Relaxed structures from a DFT study of interstitial H in amorphous In-W oxide (In:W = 5:1)

They can include metastable forms and reference structures, such as a clean host or a free molecule. Learned potentials proposed many of the starting structures, and made any amorphous part.

A periodic cell (HIn50O105W10, charge +1), relaxed in r2SCAN:
166
Lattice="13.1623 0 0 0 13.1623 0 0 0 13.1623" pbc="T T T"
O 1.796 7.258 0.114
O 0.847 10.15 0.094
O 0.406 13.084 0.273
In 9.579 7.423 0.411
O 11.275 6.058 0.493
O 3.285 12.098 0.513
O 8.671 11.84 0.639
In 4.534 2.536 0.852
In 7.249 10.105 0.96
O 3.46 4.488 1.137
W 12.279 9.832 1.143
O 6.255 0.742 1.233
O 8.111 5.87 1.158
O 2.252 1.98 1.271
W 5.505 6.836 1.408
In 1.375 3.975 1.492
O 11.204 0.655 1.643
O 6.737 8.1 1.601
In 1.937 11.307 1.937
In 4.88 12.494 1.892
O 12.565 3.639 2.04
O 4.009 7.53 2.009
O 12.937 8.423 1.983
O 10.757 10.195 2.138
O 5.582 10.57 2.111
In 1.854 7.676 2.203
O 7.523 3.234 2.347
O 13.106 11.199 2.404
O 5.732 5.383 2.48
In 11.731 5.694 2.478
O 0.862 5.912 2.545
O 10.097 7.326 2.548
In 9.576 12.106 2.476
W 8.269 4.819 2.593
O 4.662 2.28 2.924
O 9.983 4.418 2.983
O 2.273 9.514 3.034
In 12.119 1.995 3.103
O 8.203 10.32 3.08
O 3.171 12.651 3.13
In 6.904 1.437 3.28
In 2.359 1.471 3.339
In 4.107 4.283 3.419
O 8.789 0.518 3.578
O 2.09 3.588 3.556
In 9.758 8.996 3.624
O 5.944 12.758 3.879
O 0.431 0.854 4.012
In 6.349 10.625 4.047
O 7.731 5.565 4.116
O 3.197 6.071 4.342
O 10.595 11.741 4.253
O 12.164 5.326 4.484
In 12.618 11.379 4.464
In 1.096 5.231 4.634
O 11.067 2.215 4.874
O 6.794 2.406 5.129
In 2.582 9.79 5.055
O 4.469 10.742 5.186
O 1.42 11.594 5.168
In 4.301 12.838 5.198
In 10.175 0.383 5.251
O 12.33 9.388 5.297
O 2.925 1.185 5.402
In 10.732 4.24 5.355
O 0.928 7.256 5.492
O 4.574 4.293 5.551
O 4.047 8.264 5.613
In 6.843 4.455 5.71
O 9.406 8.773 5.652
W 4.164 6.511 5.897
O 6.987 9.793 5.939
H 7.867 12.775 6.075
In 0.995 0.249 6.158
O 8.919 4.178 6.177
O 5.929 6.368 6.151
O 12.054 12.786 6.202
O 1.452 4.085 6.326
O 8.488 0.159 6.59
W 13.077 8.293 6.552
In 3.222 2.93 6.701
O 5.748 12.501 6.778
O 11.765 7.119 6.944
O 1.561 9.381 6.85
In 6.829 1.64 7.012
W 8.501 9.441 7.05
In 5.306 10.358 7.178
O 4.765 1.559 7.418
O 11.398 4.202 7.448
O 3.28 6.31 7.413
O 1.418 1.679 7.642
O 9.648 10.751 7.556
In 0.108 3.333 7.733
O 3.554 12.001 7.722
O 6.987 3.648 7.756
O 12.316 9.765 8.004
In 11.775 11.753 8.026
In 9.142 3.933 8.201
O 8.378 8.12 8.186
O 0.723 12.213 8.29
O 7.186 10.564 8.366
O 4.067 9.447 8.542
In 2.152 10.533 8.482
W 4.824 13.136 8.523
O 3.674 3.817 8.562
O 0.361 7.777 8.552
In 8.451 12.332 8.71
O 10.37 13.114 8.728
O 6.735 0.465 8.805
In 11.698 5.928 8.771
In 5.65 4.528 9.146
O 0.607 4.824 9.191
O 9.56 5.692 9.162
O 5.87 6.542 9.226
In 2.541 5.524 9.253
O 3.528 0.8 9.47
O 12.597 2.261 9.478
In 1.102 0.685 9.603
O 11.022 7.833 9.695
W 12.451 8.843 9.731
O 9.64 2.936 9.938
O 5.186 11.895 9.939
In 7.849 6.949 10.04
In 4.692 8.104 10.073
In 10.861 1.288 10.213
O 1.113 9.972 10.206
O 5.811 2.845 10.336
O 11.649 10.394 10.489
In 3.768 2.583 10.612
O 7.454 4.697 10.56
O 2.9 7.122 10.601
In 6.799 10.535 10.571
O 6.622 8.56 10.748
O 8.547 11.628 10.767
O 3.584 4.607 10.943
O 11.863 5.163 10.927
O 12.571 0.054 10.951
In 0.131 3.555 11.046
O 1.71 2.137 11.073
In 9.823 4.837 11.212
O 0.052 7.936 11.216
O 2.125 12.409 11.153
O 7.58 1.422 11.51
O 3.868 9.542 11.563
In 0.231 11.422 11.592
W 7.224 3.202 11.704
O 9.106 6.72 11.686
In 1.989 8.734 11.771
In 4.029 11.58 11.757
O 10.263 0.421 12.107
In 9.962 10.756 12.098
O 4.146 1.367 12.342
O 8.786 3.628 12.544
In 12.881 6.368 12.493
O 6.136 11.385 12.491
O 12.243 2.218 12.578
O 1.036 4.716 12.609
In 3.118 5.718 12.554
In 2.164 0.766 12.727
In 7.399 13.082 12.784
O 5.14 6.521 12.852
O 8.714 9.275 12.943
O 6.084 3.537 13.011
O 11.384 8.945 13.008
W 11.829 0.55 13.069
O 11.639 11.551 13.066

A periodic cell (HIn50O105W10, charge +1), relaxed in HSE06:
166
Lattice="13.1623 0 0 0 13.1623 0 0 0 13.1623" pbc="T T T"
O 1.807 7.266 0.103
O 0.826 10.158 0.103
O 0.41 13.071 0.244
In 9.571 7.393 0.392
O 11.297 6.094 0.5
O 3.288 12.086 0.518
O 8.66 11.834 0.645
In 4.49 2.593 0.855
In 7.23 10.092 0.957
O 3.437 4.509 1.122
O 8.105 5.855 1.159
W 12.262 9.848 1.152
O 6.247 0.719 1.268
O 2.227 2 1.268
W 5.463 6.844 1.435
In 1.375 4.003 1.497
O 11.234 0.699 1.617
O 6.696 8.097 1.619
In 1.922 11.317 1.937
In 4.854 12.502 1.907
O 12.577 3.661 2.036
O 3.981 7.542 2.035
O 12.931 8.447 1.972
O 5.594 10.597 2.119
In 1.831 7.702 2.175
O 10.758 10.171 2.185
O 7.537 3.233 2.356
O 13.098 11.205 2.411
O 5.691 5.396 2.495
In 11.742 5.686 2.473
O 10.07 7.292 2.53
In 9.55 12.068 2.488
W 8.285 4.81 2.585
O 0.866 5.94 2.567
O 4.648 2.306 2.907
O 9.99 4.419 2.963
O 2.254 9.526 3.037
In 12.122 2.016 3.079
O 8.184 10.314 3.085
O 3.148 12.671 3.118
In 6.907 1.434 3.279
In 2.373 1.503 3.329
O 2.102 3.618 3.548
In 4.11 4.286 3.458
O 8.766 0.488 3.566
In 9.679 8.935 3.585
O 5.921 12.77 3.893
O 0.452 0.947 4.014
O 7.729 5.544 4.097
In 6.336 10.65 4.051
O 10.625 11.802 4.228
O 3.207 6.06 4.386
O 12.17 5.307 4.477
In 12.605 11.334 4.472
In 1.1 5.236 4.646
O 11.046 2.225 4.829
In 2.576 9.812 5.049
O 6.815 2.405 5.125
In 10.175 0.404 5.221
O 4.452 10.756 5.194
O 1.395 11.616 5.155
In 4.294 12.848 5.209
O 12.364 9.384 5.345
O 2.941 1.199 5.392
In 10.752 4.233 5.369
O 0.93 7.24 5.548
O 4.592 4.283 5.568
O 4.042 8.26 5.625
O 9.365 8.775 5.618
In 6.861 4.45 5.705
W 4.177 6.519 5.911
O 6.967 9.804 5.927
In 0.978 0.293 6.092
O 5.938 6.363 6.133
H 7.911 12.778 6.072
O 8.939 4.204 6.18
O 12.061 12.806 6.188
O 1.468 4.071 6.325
O 8.512 0.181 6.58
W 13.103 8.289 6.593
In 3.239 2.929 6.713
O 1.575 9.412 6.84
O 5.728 12.502 6.782
In 6.819 1.619 6.995
O 11.797 7.123 6.992
W 8.484 9.442 7.026
In 5.302 10.366 7.176
O 4.771 1.547 7.422
O 11.426 4.189 7.442
O 3.317 6.308 7.43
O 9.626 10.744 7.505
O 1.401 1.661 7.624
In 0.136 3.339 7.748
O 7.001 3.624 7.741
O 3.572 11.994 7.771
O 12.299 9.783 8.033
In 11.809 11.772 7.993
In 9.137 3.922 8.191
O 8.378 8.136 8.166
O 7.186 10.566 8.346
O 0.73 12.199 8.316
O 4.079 9.452 8.539
In 2.151 10.524 8.49
W 4.836 13.127 8.537
O 3.699 3.823 8.566
O 0.417 7.846 8.555
In 8.468 12.311 8.702
O 10.386 13.072 8.741
O 6.752 0.443 8.782
In 11.676 5.902 8.771
In 5.677 4.503 9.127
O 9.547 5.679 9.145
O 0.618 4.83 9.197
In 2.553 5.518 9.255
O 5.881 6.51 9.255
O 3.567 0.811 9.476
O 12.613 2.257 9.479
In 1.099 0.673 9.596
O 11.077 7.803 9.686
W 12.464 8.855 9.74
O 9.665 2.913 9.895
In 7.844 6.948 10.031
O 5.203 11.91 9.962
In 4.698 8.104 10.052
In 10.882 1.274 10.191
O 1.118 9.977 10.22
O 5.799 2.859 10.361
O 11.667 10.348 10.547
In 3.762 2.586 10.623
O 7.469 4.655 10.554
O 2.925 7.118 10.587
In 6.805 10.542 10.559
O 6.621 8.572 10.704
O 8.581 11.563 10.739
O 12.576 0.036 10.943
O 11.84 5.124 10.913
In 0.143 3.543 11.046
O 3.512 4.588 10.957
O 1.71 2.116 11.055
In 9.796 4.809 11.175
O 0.067 7.921 11.208
O 2.144 12.41 11.166
O 3.858 9.535 11.55
O 7.541 1.408 11.556
In 0.247 11.428 11.611
W 7.209 3.186 11.721
O 9.103 6.698 11.665
In 1.992 8.717 11.756
In 4.023 11.556 11.765
O 10.286 0.451 12.092
In 9.955 10.733 12.119
O 4.125 1.411 12.372
In 12.856 6.348 12.448
O 8.78 3.608 12.521
In 3.103 5.726 12.548
O 6.145 11.371 12.484
O 12.276 2.204 12.569
O 1.01 4.724 12.607
In 2.163 0.772 12.728
In 7.366 13.078 12.834
O 5.109 6.529 12.888
O 6.088 3.534 13.027
O 11.367 8.972 13.028
O 8.711 9.258 12.981
W 11.836 0.554 13.054
O 11.613 11.562 13.086

A periodic cell (HIn50O105W10, charge +1), relaxed in r2SCAN:
166
Lattice="13.1623 0 0 0 13.1623 0 0 0 13.1623" pbc="T T T"
O 6.101 3.623 0.001
O 1.717 7.253 0.142
O 0.88 10.142 0.133
In 9.628 7.469 0.487
O 0.334 0.087 0.579
O 11.186 5.96 0.572
O 3.28 12.066 0.575
O 8.556 11.94 0.732
In 4.532 2.52 0.883
In 7.243 10.057 0.962
O 3.4 4.469 1.11
O 6.194 0.743 1.241
O 8.238 5.872 1.222
W 5.406 6.761 1.209
O 6.664 8.008 1.234
W 12.331 9.801 1.16
O 2.276 1.96 1.339
O 11.075 0.751 1.648
H 10.255 1.263 1.552
In 1.317 3.939 1.567
O 3.97 7.505 1.875
In 4.912 12.416 1.926
In 1.942 11.303 2.039
O 12.51 3.565 2.123
O 10.765 10.241 2.051
O 13.007 8.508 2.165
O 5.631 10.5 2.188
O 7.584 3.173 2.314
O 5.722 5.361 2.319
In 1.847 7.647 2.253
O 13.114 11.21 2.473
W 8.234 4.795 2.631
In 11.707 5.679 2.563
O 0.827 5.894 2.596
O 10.221 7.415 2.637
In 9.486 11.991 2.598
O 4.673 2.303 2.958
O 2.371 9.493 3.039
O 9.932 4.449 3.145
O 8.257 10.211 3.125
In 12.171 1.941 3.236
O 3.219 12.638 3.186
In 6.913 1.416 3.281
In 2.416 1.468 3.395
In 4.113 4.302 3.395
O 8.82 0.497 3.618
O 2.096 3.578 3.594
In 10.011 9.083 3.774
O 5.982 12.73 3.881
O 0.49 0.809 4.085
O 7.554 5.523 4.1
In 6.43 10.608 4.114
O 3.24 6.07 4.291
O 10.554 11.599 4.361
In 12.635 11.36 4.532
O 12.177 5.225 4.553
In 1.107 5.208 4.669
O 11.038 2.116 4.945
In 2.686 9.77 5.046
O 6.786 2.379 5.114
O 12.292 9.305 5.21
O 1.464 11.562 5.2
In 4.344 12.839 5.218
O 4.546 10.754 5.258
In 10.087 0.293 5.412
In 10.68 4.152 5.363
O 0.992 7.264 5.405
O 2.973 1.185 5.453
O 4.57 4.301 5.542
O 4.185 8.238 5.49
In 6.828 4.392 5.758
O 9.466 8.779 5.759
W 4.203 6.502 5.869
O 7.046 9.815 6.015
In 1.037 0.203 6.2
O 8.889 4.363 6.222
O 5.93 6.295 6.297
O 12.085 12.707 6.27
O 1.473 4.07 6.37
W 13.121 8.263 6.489
In 3.254 2.95 6.745
O 1.629 9.347 6.791
O 5.786 12.606 6.815
In 6.899 1.455 6.93
O 11.879 7.044 6.918
O 8.763 0.528 6.992
W 8.564 9.499 7.121
In 5.387 10.443 7.248
O 3.212 6.405 7.324
O 4.789 1.629 7.511
O 11.33 4.077 7.461
O 9.714 10.822 7.591
O 1.435 1.657 7.662
In 0.065 3.264 7.704
O 3.604 12.02 7.742
O 7.011 3.502 7.781
O 12.422 9.688 7.89
In 11.827 11.664 8.124
In 9.116 3.9 8.216
O 8.441 8.21 8.292
In 2.239 10.487 8.436
O 7.249 10.671 8.416
O 0.774 12.17 8.392
O 0.523 7.74 8.486
O 4.153 9.425 8.546
W 4.833 0.044 8.586
O 3.701 3.964 8.584
In 8.522 12.457 8.731
In 11.662 5.846 8.755
O 6.654 0.465 8.943
O 0.481 4.868 9.045
In 5.72 4.534 9.051
In 2.401 5.625 9.114
O 10.525 12.93 9.104
O 9.558 5.673 9.186
O 5.949 6.536 9.276
O 3.498 0.847 9.533
O 12.679 2.233 9.536
In 1.179 0.667 9.623
O 11.136 7.8 9.605
W 12.597 8.764 9.644
O 9.643 2.978 9.995
O 5.09 11.882 10.001
In 7.915 6.98 10.082
In 4.756 8.076 10.105
In 10.879 1.404 10.239
O 1.273 9.874 10.18
O 11.863 10.399 10.285
O 5.605 3.153 10.561
O 7.509 4.708 10.604
O 2.977 7.047 10.581
In 6.761 10.589 10.558
In 3.639 2.644 10.663
O 6.674 8.603 10.776
O 2.588 4.423 10.913
O 11.889 5.169 10.949
O 8.407 11.808 10.871
In 0.327 3.682 11.028
O 12.643 0.049 11.163
O 1.626 1.987 11.204
O 0.128 7.87 11.155
In 9.857 4.847 11.279
O 2.075 12.353 11.267
O 7.448 1.528 11.534
In 0.257 11.255 11.534
O 3.924 9.462 11.633
O 9.157 6.752 11.738
W 7.195 3.306 11.811
In 2.053 8.648 11.785
In 3.989 11.502 11.808
O 10.227 0.324 12.204
In 9.827 11.099 12.268
O 4.119 1.399 12.363
O 12.116 2.275 12.459
In 2.911 5.636 12.527
O 8.788 3.644 12.623
In 12.744 6.449 12.56
O 6.085 11.356 12.55
O 4.967 6.362 12.677
In 7.274 13.106 12.736
In 2.177 0.7 12.837
O 0.817 4.743 12.822
W 11.956 0.567 12.872
O 8.847 9.377 13.015
O 11.732 11.451 13.011
O 11.586 8.702 13.1

A periodic cell (HIn50O105W10, charge +1), relaxed in HSE06:
166
Lattice="13.1623 0 0 0 13.1623 0 0 0 13.1623" pbc="T T T"
O 1.772 7.25 0.118
O 0.829 10.165 0.196
In 9.574 7.394 0.419
O 0.353 0.059 0.552
O 11.245 6.052 0.562
O 3.282 12.058 0.571
O 8.635 11.848 0.709
In 4.502 2.588 0.866
In 7.197 10.06 0.941
O 3.413 4.493 1.089
O 6.25 0.696 1.248
O 8.169 5.823 1.161
W 12.269 9.837 1.215
O 2.266 1.994 1.32
W 5.393 6.781 1.304
O 6.642 8.023 1.39
H 10.267 1.318 1.545
O 11.101 0.838 1.636
In 1.36 3.981 1.561
O 3.953 7.527 1.936
In 4.886 12.457 1.916
In 1.91 11.319 2.035
O 12.566 3.615 2.114
O 12.942 8.458 2.076
In 1.821 7.694 2.196
O 10.749 10.17 2.241
O 5.602 10.545 2.163
O 7.595 3.208 2.341
O 5.669 5.386 2.413
In 11.753 5.662 2.526
O 13.085 11.2 2.506
W 8.302 4.798 2.599
O 0.865 5.929 2.614
O 10.069 7.26 2.58
In 9.467 11.969 2.608
O 4.677 2.316 2.92
O 9.996 4.411 3.057
O 2.294 9.509 3.068
O 8.172 10.235 3.122
In 12.175 1.989 3.198
O 3.189 12.667 3.158
In 6.895 1.425 3.258
In 2.438 1.508 3.363
O 8.774 0.514 3.547
In 4.136 4.292 3.465
O 2.131 3.617 3.584
In 9.706 8.892 3.641
O 5.941 12.745 3.885
O 0.52 0.93 4.053
O 7.648 5.523 4.07
In 6.346 10.63 4.098
O 10.581 11.821 4.34
O 3.248 6.064 4.365
O 12.193 5.27 4.529
In 12.578 11.335 4.557
In 1.121 5.227 4.686
O 11.037 2.17 4.89
O 6.793 2.383 5.098
In 2.613 9.805 5.076
O 1.419 11.597 5.181
In 4.323 12.848 5.212
In 10.031 0.404 5.349
O 4.485 10.766 5.254
O 2.993 1.213 5.427
In 10.728 4.191 5.359
O 12.396 9.358 5.376
O 4.603 4.287 5.58
O 0.983 7.231 5.558
O 4.113 8.262 5.57
In 6.862 4.402 5.72
O 9.406 8.816 5.671
W 4.215 6.529 5.894
O 6.994 9.819 5.981
In 1.025 0.281 6.092
O 8.925 4.327 6.184
O 5.961 6.335 6.182
O 12.13 12.773 6.25
O 1.49 4.045 6.362
W 13.149 8.265 6.614
In 3.282 2.946 6.753
O 5.747 12.591 6.809
In 6.885 1.462 6.916
O 1.624 9.394 6.866
O 8.753 0.552 6.963
O 11.855 7.087 7.004
W 8.532 9.516 7.064
In 5.351 10.429 7.231
O 11.386 4.09 7.44
O 3.306 6.364 7.39
O 4.808 1.609 7.517
O 9.686 10.823 7.509
O 1.423 1.626 7.641
In 0.103 3.264 7.724
O 7.029 3.52 7.739
O 3.616 11.992 7.802
O 12.348 9.731 8.044
In 11.86 11.728 8.03
In 9.137 3.877 8.167
O 8.451 8.224 8.223
O 7.247 10.665 8.367
In 2.227 10.492 8.518
O 0.759 12.133 8.476
W 4.852 0.017 8.586
O 3.732 3.923 8.599
O 0.497 7.804 8.571
O 4.151 9.43 8.563
In 8.544 12.434 8.689
In 11.675 5.837 8.758
O 6.683 0.425 8.908
In 5.753 4.492 9.054
O 0.525 4.853 9.076
In 2.455 5.575 9.148
O 9.557 5.652 9.132
O 10.538 12.905 9.059
O 5.961 6.496 9.281
O 3.535 0.831 9.526
O 12.686 2.21 9.533
In 1.183 0.645 9.615
O 11.12 7.764 9.677
W 12.516 8.797 9.74
O 9.674 2.934 9.91
In 7.92 6.974 10.024
O 5.13 11.891 10.02
In 4.773 8.076 10.077
In 10.892 1.36 10.22
O 1.206 9.892 10.241
O 5.636 3.105 10.55
In 6.802 10.599 10.534
O 7.527 4.633 10.575
O 3.013 7.035 10.578
O 11.766 10.303 10.574
In 3.667 2.616 10.657
O 6.689 8.612 10.691
O 8.522 11.693 10.841
O 2.678 4.41 10.941
O 11.869 5.1 10.923
In 0.335 3.63 11.027
O 12.63 0.016 11.172
O 1.653 1.971 11.161
In 9.82 4.791 11.184
O 0.107 7.863 11.212
O 2.1 12.344 11.287
O 7.428 1.474 11.567
O 3.904 9.468 11.597
In 0.266 11.279 11.622
O 9.146 6.694 11.674
W 7.197 3.25 11.803
In 2.053 8.625 11.75
In 4.012 11.494 11.816
O 10.248 0.46 12.184
In 9.91 10.855 12.217
O 4.105 1.429 12.39
O 12.23 2.26 12.485
In 2.97 5.652 12.518
In 12.767 6.358 12.488
O 6.135 11.345 12.524
O 8.802 3.594 12.567
In 2.177 0.709 12.831
O 0.855 4.726 12.785
O 5 6.405 12.766
In 7.379 13.059 12.78
W 11.951 0.573 12.883
O 8.76 9.282 13.025
O 11.42 8.906 13.11
O 11.651 11.535 13.123
O 6.122 3.604 13.15

A periodic cell (HIn50O105W10, charge -1), relaxed in r2SCAN:
166
Lattice="13.1623 0 0 0 13.1623 0 0 0 13.1623" pbc="T T T"
O 6.078 3.633 0.015
O 0.868 10.124 0.135
O 1.685 7.24 0.175
O 0.337 0.042 0.357
In 9.599 7.458 0.46
O 11.164 5.929 0.594
O 3.278 12.06 0.58
O 8.62 11.956 0.659
In 4.489 2.54 0.879
In 7.316 10.121 0.991
O 3.362 4.455 1.113
O 6.191 0.745 1.228
O 8.151 5.87 1.179
W 5.401 6.815 1.21
O 6.652 8.07 1.247
W 12.303 9.812 1.168
O 2.262 1.929 1.348
O 11.021 0.799 1.428
In 1.272 3.879 1.601
O 3.946 7.542 1.852
In 4.889 12.445 1.931
O 10.755 10.326 2.003
In 1.965 11.277 2.057
O 12.955 8.512 2.206
O 5.658 10.549 2.184
O 7.545 3.212 2.337
O 12.522 3.46 2.305
O 5.687 5.41 2.323
In 1.803 7.654 2.272
O 13.145 11.187 2.446
In 11.704 5.596 2.549
In 9.625 12.205 2.472
W 8.203 4.833 2.62
O 0.818 5.876 2.604
O 10.08 7.405 2.584
O 4.681 2.331 2.951
O 9.899 4.486 3.134
O 2.368 9.471 3.085
O 8.282 10.362 3.093
In 12.013 1.669 3.212
O 3.19 12.649 3.188
In 6.862 1.443 3.281
In 2.411 1.497 3.422
In 4.132 4.33 3.419
O 2.144 3.617 3.604
O 8.629 0.373 3.727
In 9.905 9.051 3.721
O 11.171 12.783 3.764
O 5.898 12.784 3.891
O 7.526 5.562 4.09
In 6.464 10.717 4.107
O 0.541 0.964 4.177
O 3.275 6.11 4.303
In 12.534 11.32 4.493
O 12.142 5.391 4.57
H 10.668 10.437 4.584
In 1.074 5.181 4.666
O 11.009 2.246 4.965
O 6.796 2.427 5.112
In 2.625 9.817 5.099
O 1.397 11.567 5.163
O 4.524 10.761 5.251
In 4.302 12.832 5.252
In 10.057 0.455 5.392
In 10.679 4.248 5.356
O 12.646 9.315 5.38
O 2.992 1.205 5.47
O 4.57 4.31 5.58
O 1.122 7.136 5.601
O 4.13 8.28 5.603
O 9.294 8.497 5.743
In 6.829 4.43 5.768
W 4.188 6.534 5.9
O 7.001 9.799 5.978
In 0.983 0.201 6.168
O 8.881 4.425 6.235
O 12.002 12.64 6.247
O 5.932 6.35 6.262
O 1.469 4.062 6.367
W 0.113 8.196 6.644
In 3.244 2.943 6.763
O 5.783 12.605 6.816
In 6.868 1.466 6.912
O 1.746 9.342 6.927
O 8.734 0.548 6.974
O 11.915 7.061 6.999
W 8.51 9.376 7.065
In 5.347 10.415 7.238
O 11.326 4.099 7.442
O 3.276 6.366 7.404
O 9.677 10.708 7.416
O 4.794 1.636 7.522
O 1.407 1.635 7.649
In 0.057 3.268 7.687
O 7.004 3.512 7.78
O 3.623 11.993 7.759
O 12.42 9.667 8.03
In 11.834 11.634 8.06
In 9.133 3.853 8.204
O 8.384 8.178 8.341
O 0.778 12.15 8.329
O 7.207 10.63 8.4
W 4.841 0.034 8.601
O 3.654 3.944 8.623
O 0.576 7.75 8.609
O 4.18 9.449 8.649
In 2.252 10.513 8.558
In 8.481 12.391 8.653
In 11.652 5.834 8.767
O 6.662 0.464 8.933
In 5.69 4.52 9.04
O 0.458 4.866 9.046
O 10.48 12.843 8.985
O 9.547 5.628 9.192
In 2.35 5.662 9.16
O 5.921 6.516 9.301
O 3.503 0.844 9.52
O 12.658 2.27 9.486
In 1.1 0.646 9.618
O 11.117 7.749 9.659
W 12.532 8.775 9.754
O 9.688 2.897 9.953
O 5.107 11.893 10.017
In 7.899 6.943 10.097
In 10.934 1.281 10.176
In 4.742 8.054 10.173
O 1.187 9.922 10.259
O 11.728 10.288 10.51
In 6.759 10.549 10.545
In 3.591 2.664 10.627
O 5.563 3.175 10.579
O 7.503 4.673 10.59
O 2.951 7.062 10.638
O 6.664 8.567 10.824
O 8.412 11.753 10.794
O 2.546 4.447 10.94
O 12.627 0.014 10.964
In 0.27 3.642 11.047
O 11.872 5.152 10.969
O 1.615 1.993 11.167
In 9.845 4.772 11.248
O 0.13 7.822 11.195
O 2.139 12.342 11.233
O 7.392 1.52 11.523
In 0.243 11.362 11.603
O 9.155 6.692 11.735
O 3.896 9.455 11.68
W 7.155 3.294 11.816
In 2.006 8.678 11.838
In 4.011 11.495 11.825
O 10.257 0.238 12
In 9.888 11.04 12.128
O 4.099 1.434 12.349
O 12.079 2.254 12.394
O 6.108 11.353 12.538
O 8.757 3.619 12.61
In 2.88 5.635 12.563
In 12.724 6.417 12.588
O 4.959 6.384 12.687
In 7.296 13.099 12.73
In 2.173 0.705 12.796
O 0.774 4.7 12.864
W 11.815 0.593 12.973
O 8.848 9.377 12.968
O 11.712 11.476 13.03
O 11.572 8.676 13.124

A periodic cell (HIn50O105W10, charge -1), relaxed in HSE06:
166
Lattice="13.1623 0 0 0 13.1623 0 0 0 13.1623" pbc="T T T"
O 6.095 3.614 0.019
O 0.838 10.131 0.116
O 1.693 7.237 0.152
O 0.347 0.021 0.314
In 9.599 7.461 0.459
O 11.211 5.993 0.615
O 3.282 12.046 0.59
O 8.609 11.975 0.653
In 4.464 2.583 0.892
In 7.304 10.118 1.011
O 3.347 4.457 1.097
W 12.284 9.838 1.141
O 8.144 5.863 1.198
O 6.165 0.741 1.273
W 5.363 6.826 1.263
O 6.605 8.078 1.305
O 11.062 0.8 1.414
O 2.249 1.932 1.354
In 1.286 3.891 1.6
O 3.907 7.544 1.889
O 10.755 10.362 1.996
In 4.859 12.457 1.962
In 1.952 11.287 2.061
In 1.76 7.681 2.234
O 12.932 8.529 2.155
O 5.667 10.585 2.196
O 12.541 3.46 2.289
O 7.573 3.214 2.357
O 5.644 5.424 2.363
O 13.141 11.194 2.439
In 11.74 5.559 2.54
In 9.62 12.207 2.467
W 8.226 4.83 2.626
O 0.834 5.89 2.619
O 10.036 7.434 2.568
O 4.68 2.354 2.949
O 9.92 4.503 3.126
O 2.333 9.479 3.085
O 8.27 10.388 3.095
In 12.008 1.676 3.198
O 3.164 12.666 3.187
In 6.858 1.452 3.298
In 2.401 1.513 3.424
In 4.14 4.322 3.476
O 2.153 3.632 3.601
O 8.617 0.373 3.701
In 9.873 9.06 3.704
O 11.155 12.781 3.766
O 5.877 12.797 3.914
O 7.537 5.536 4.09
In 6.462 10.745 4.115
O 0.533 1.004 4.171
O 3.284 6.088 4.363
In 12.522 11.311 4.48
O 12.163 5.353 4.559
H 10.672 10.411 4.577
In 1.093 5.187 4.685
O 10.98 2.244 4.928
O 6.807 2.424 5.128
In 2.609 9.826 5.091
O 1.377 11.579 5.153
O 4.495 10.769 5.252
In 4.286 12.835 5.264
In 10.038 0.461 5.364
In 10.703 4.237 5.367
O 12.65 9.313 5.388
O 2.992 1.211 5.465
O 4.592 4.296 5.61
O 1.102 7.129 5.636
O 4.121 8.271 5.629
O 9.242 8.517 5.725
In 6.851 4.424 5.777
W 4.202 6.536 5.928
O 6.973 9.81 5.966
In 0.96 0.215 6.136
O 8.907 4.399 6.236
O 12.011 12.632 6.231
O 5.944 6.345 6.252
O 1.495 4.045 6.372
W 0.102 8.204 6.654
In 3.269 2.933 6.774
O 5.751 12.594 6.822
O 8.707 0.499 6.929
In 6.868 1.458 6.922
O 1.735 9.358 6.91
O 11.913 7.074 7.013
W 8.476 9.375 7.059
In 5.329 10.406 7.228
O 11.365 4.107 7.439
O 3.308 6.355 7.432
O 9.646 10.687 7.408
O 4.808 1.619 7.524
O 1.38 1.614 7.636
In 0.089 3.283 7.709
O 7.022 3.514 7.782
O 3.627 11.982 7.797
O 12.405 9.676 8.028
In 11.859 11.645 8.045
In 9.144 3.866 8.203
O 8.361 8.17 8.32
O 7.189 10.618 8.376
O 0.782 12.14 8.352
In 2.242 10.499 8.549
W 4.852 0.012 8.605
O 3.687 3.926 8.634
O 0.577 7.786 8.603
O 4.171 9.443 8.634
In 8.505 12.36 8.623
In 11.663 5.834 8.766
O 6.675 0.427 8.916
O 10.495 12.866 8.927
In 5.718 4.5 9.058
O 0.483 4.877 9.066
In 2.393 5.622 9.177
O 9.558 5.631 9.188
O 5.926 6.491 9.338
O 3.54 0.847 9.519
O 12.669 2.277 9.492
In 1.103 0.643 9.61
O 11.14 7.748 9.657
W 12.536 8.784 9.749
O 9.708 2.89 9.92
O 5.117 11.895 10.031
In 7.892 6.957 10.102
In 4.74 8.061 10.147
In 10.943 1.272 10.151
O 1.195 9.916 10.256
O 11.762 10.287 10.496
In 6.773 10.565 10.532
In 3.615 2.649 10.639
O 5.587 3.157 10.591
O 7.516 4.645 10.591
O 2.969 7.049 10.629
O 8.476 11.675 10.728
O 6.651 8.587 10.785
O 12.635 0.01 10.944
O 2.59 4.431 10.956
O 11.862 5.122 10.965
O 1.635 1.983 11.146
In 0.273 3.618 11.053
In 9.828 4.771 11.217
O 0.118 7.826 11.198
O 2.158 12.339 11.248
O 7.399 1.503 11.569
In 0.255 11.37 11.591
O 9.145 6.685 11.736
O 3.879 9.447 11.665
W 7.163 3.277 11.826
In 2.001 8.661 11.813
In 4.01 11.473 11.833
O 10.279 0.267 11.98
In 9.857 11.041 12.159
O 4.091 1.463 12.383
O 12.119 2.238 12.399
In 12.732 6.383 12.546
O 6.118 11.36 12.525
O 8.765 3.615 12.591
In 2.889 5.637 12.56
O 4.946 6.394 12.746
In 2.18 0.708 12.794
O 0.781 4.691 12.848
In 7.238 13.118 12.801
W 11.828 0.586 12.954
O 8.818 9.379 12.995
O 11.693 11.498 13.003
O 11.518 8.747 13.107
